Relaxed point defects in Ti2PtN (Cmcm)

Each is one defect in a periodic cell, named by the atoms that it adds and removes. Nearby atoms may have rearranged, and its site needn't be the most stable one. Unless it was free, the lattice is the bulk crystal's, which may come from another functional.

C in place of one N atom (CN17Pt18Ti36), relaxed in PBEsol:
72
Lattice="-8.6475 0 4.2553 -4.3237 8.0783 -4.2553 -4.3237 -8.0783 -4.2553" pbc="T T T"
Ti -5.765 -4.637 -5.321
N -7.205 -3.221 -5.316
Ti -11.531 -1.757 -5.316
Ti -8.648 -1.76 -5.321
Ti -5.765 -1.756 -5.314
Pt -12.971 0.807 -5.319
Pt -10.089 0.809 -5.319
Pt -7.21 0.808 -5.322
Ti -7.207 3.441 -5.317
N -5.766 4.857 -5.322
Ti -7.205 -6.319 -3.188
Ti -4.324 -6.319 -3.191
N -11.527 -4.855 -3.192
N -8.646 -4.854 -3.185
N -5.764 -4.855 -3.192
Ti -12.965 -3.438 -3.191
Ti -10.087 -3.44 -3.19
Ti -7.204 -3.439 -3.189
Ti -4.324 -3.44 -3.191
Pt -15.856 -0.803 -3.193
Pt -12.975 -0.81 -3.194
Pt -10.092 -0.808 -3.192
Pt -7.217 -0.807 -3.191
Pt -4.324 -0.806 -3.191
Ti -5.781 1.736 -3.193
Ti -14.414 1.76 -3.195
Ti -11.532 1.759 -3.196
Ti -8.653 1.762 -3.192
N -12.973 3.224 -3.198
N -10.092 3.223 -3.191
N -7.215 3.222 -3.191
C -4.324 3.21 -3.191
Ti -11.531 4.638 -3.193
Ti -8.653 4.641 -3.192
Ti -5.779 4.641 -3.191
Pt -5.763 7.275 -3.19
Pt -11.53 -7.269 -1.064
Ti -11.529 -4.636 -1.064
Ti -8.647 -4.636 -1.064
Ti -5.766 -4.636 -1.064
N -12.971 -3.221 -1.064
N -10.088 -3.221 -1.064
N -7.207 -3.221 -1.064
N -4.324 -3.221 -1.064
Ti -11.53 -1.756 -1.062
Ti -8.647 -1.758 -1.064
Ti -5.765 -1.756 -1.066
Ti -2.883 -1.756 -1.069
Pt -12.972 0.8 -1.071
Pt -10.087 0.808 -1.067
Pt -7.208 0.808 -1.06
Pt -4.323 0.8 -1.057
Pt -1.437 0.808 -1.061
Ti -12.972 3.44 -1.068
Ti -10.09 3.44 -1.062
Ti -7.205 3.44 -1.066
Ti -4.323 3.44 -1.06
N -11.53 4.856 -1.067
N -8.647 4.855 -1.064
N -5.765 4.856 -1.061
Ti -12.971 6.318 -1.062
Ti -10.088 6.321 -1.067
N -11.531 -4.855 1.064
Ti -10.091 -3.439 1.062
Pt -10.078 -0.807 1.063
Pt -7.203 -0.808 1.065
Pt -4.32 -0.81 1.067
Ti -11.514 1.736 1.065
Ti -8.642 1.762 1.065
Ti -5.763 1.759 1.068
N -10.08 3.222 1.064
Ti -11.516 4.641 1.064
